Relaxed structures: amorphous La76Al24 oxide

A learned potential made each cell by melting and quenching, and DFT then relaxed it at 0 K.

A cell of the glass, with its volume free (Al9La31O60), relaxed in r2SCAN+rVV10:
100
Lattice="11.6909 0 0 0 11.6909 0 0 0 11.6909" pbc="T T T"
La 9.457 8.078 0.115
O 7.238 9.026 0.113
La 1.58 8.703 0.239
Al 3.187 1.662 0.741
O 7.309 2.442 0.704
O 4.605 2.688 0.801
O 10.283 1.004 0.946
O 11.443 7.359 1.078
La 3.476 4.732 1.347
O 6.752 11.531 1.342
La 8.856 4.048 1.424
O 1.863 2.583 1.455
O 3.862 0.297 1.578
O 2.511 6.903 1.613
O 8.545 6.415 1.734
O 5.264 6.64 1.714
O 4.167 9.289 1.755
O 1.59 10.315 2.033
O 11.279 4.503 2.129
O 9.516 9.26 2.221
Al 3.947 7.638 2.333
La 11.08 10.935 2.345
La 5.989 1.634 2.54
La 7.361 9.535 2.494
Al 3.232 10.639 2.514
La 10.684 6.664 3.228
O 7.251 3.541 3.299
La 6.721 5.964 3.445
La 1.083 3.281 3.633
O 3.403 4.094 3.615
O 0.519 0.921 3.965
O 3.958 7.641 4.078
O 3.661 10.847 4.185
O 7.095 8.031 4.302
O 6.868 11.002 4.373
O 8.929 5.648 4.541
O 0.032 8.367 4.521
O 9.689 11.568 4.473
O 0.631 5.425 4.686
Al 10.873 1.032 5.092
La 2.041 7.261 5.329
La 5.32 9.349 5.275
O 10.367 2.668 5.478
Al 8.239 11.218 5.458
La 7.9 3.405 5.561
O 5.67 2.41 5.729
La 2.218 0.059 5.768
La 4.034 3.959 5.838
O 2.289 2.351 5.94
O 6.133 5.489 5.893
La 8.399 7.101 6.273
La 11.149 9.541 6.366
O 1.935 9.35 6.505
O 8.672 9.783 6.453
O 11.485 0.237 6.567
O 7.985 0.876 6.608
La 11.281 4.723 6.656
O 3.837 6.989 7.105
O 10.742 7.136 7.143
O 6.425 8.018 7.101
O 8.889 4.79 7.177
O 5.18 10.541 7.245
Al 5.55 6.514 7.257
O 1.924 4.754 7.369
La 5.615 1.079 7.678
La 9.813 1.324 8.069
O 2.751 0.23 8.183
La 1.949 2.64 8.401
O 4.343 2.98 8.454
O 11.202 3.111 8.509
La 3.367 9.112 8.454
La 7.273 9.685 8.623
O 5.741 5.771 8.819
Al 10.471 7.641 8.813
O 11.306 9.195 8.859
O 8.72 7.848 9.11
La 3.24 5.599 9.202
O 8.09 2.418 9.396
La 9.102 4.619 9.466
O 9.372 11.153 9.534
O 0.372 0.226 9.775
O 5.319 8.798 9.792
Al 2.144 11.684 9.811
O 6.298 0.066 9.886
O 2.319 7.488 10.021
Al 10.966 10.524 9.954
O 10.762 6.453 10.056
La 5.911 3.32 10.511
O 1.842 4.125 10.519
O 2.815 10.257 10.503
O 2.586 1.332 10.826
La 6.177 6.869 11.023
O 7.554 4.965 11.124
O 4.608 5.137 11.135
O 10.35 3.809 11.281
La 8.233 0.65 11.353
La 0.184 2.111 11.478
La 5.152 10.488 11.464
O 11.097 9.897 11.576
La 0.354 5.44 11.68

A cell of the glass, with its volume free (Al9La31O60), relaxed in r2SCAN+rVV10:
100
Lattice="11.5812 0 0 0 11.5812 0 0 0 11.5812" pbc="T T T"
O 2.343 8.839 0.028
Al 4.9 2.262 0.326
La 10.599 3.814 0.337
O 9.853 6.086 0.374
O 4.595 6.867 0.365
La 6.835 8.927 0.352
O 9.093 8.642 0.514
La 0.494 7.074 0.566
Al 1.449 10.207 0.746
O 4.751 9.706 0.894
O 5.312 3.805 1.018
Al 3.725 8.268 0.954
La 7.649 1.443 1.404
O 5.18 0.956 1.465
O 0.244 2.323 1.516
O 0.132 9.466 1.609
O 2.507 11.208 1.677
O 2.377 5.289 1.958
O 9.543 0.19 2.144
O 7.159 5.909 2.117
O 9.212 3.456 2.188
La 2.307 1.96 2.396
La 9.131 7.281 2.489
O 3.526 8.112 2.689
La 4.772 6.023 2.763
O 11.402 6.288 2.872
O 7.31 8.9 2.905
La 4.295 10.495 3.17
Al 1.251 5.335 3.339
La 10.655 2.086 3.566
O 7.586 1.813 3.757
La 7.861 4.213 3.798
La 0.315 10.064 3.922
La 8.352 10.806 3.924
O 0.907 0.701 3.996
O 1.092 3.68 3.971
O 3.647 1.036 4.12
O 5.359 4.393 4.37
O 9.868 8.787 4.512
O 6.077 11.209 4.574
O 1.743 6.184 4.837
O 2.517 9.973 4.803
O 8.608 6.156 4.874
O 5.173 6.942 4.935
La 5.503 2.035 5.014
O 10.16 0.006 5.308
O 9.57 3.439 5.604
La 7.263 7.935 5.582
La 11.001 6.744 5.742
La 3.078 7.907 5.763
La 2.274 0.52 6.014
Al 5.349 5.37 5.989
La 1.985 4.131 6.322
Al 6.167 10.878 6.269
O 3.591 2.408 6.512
O 0.543 8.614 6.529
O 7.77 10.229 6.494
O 5.037 9.613 6.613
O 6.243 3.842 6.677
La 10.196 1.641 6.982
O 0.812 2.153 7.014
O 3.883 5.526 6.965
O 6.498 6.38 7.101
La 10.026 9.783 7.125
La 8.3 4.835 7.173
O 5.806 0.671 7.258
O 9.338 7.399 7.351
O 0.496 5.532 7.66
O 3.312 8.566 8.137
O 0.097 11.278 8.062
Al 4.301 10.034 8.17
O 8.23 2.148 8.308
La 4.846 2.909 8.396
O 3.092 11.29 8.574
O 2.336 3.706 8.985
La 4.87 6.851 9.005
La 1.293 9.344 8.975
Al 1.383 5.256 9.147
La 7.247 0.011 9.228
O 9.063 10.046 9.295
La 1.177 1.554 9.401
O 8.849 4.745 9.428
Al 8.957 2.982 9.634
O 5.41 10.015 9.551
O 10.624 2.39 9.708
O 2.633 6.382 9.713
La 9.312 7.28 9.807
O 5.232 4.709 9.875
O 11.34 8.296 10.306
O 5.529 1.546 10.382
O 7.032 7.154 10.352
O 0.709 5.052 10.798
O 1.043 11.114 10.874
La 3.939 11.327 11.063
O 8.274 2.841 11.221
La 3.212 4.748 11.336
O 3.158 2.226 11.523
La 7.048 5.051 11.466
La 10.06 10.551 11.496
O 7.693 11.154 11.514
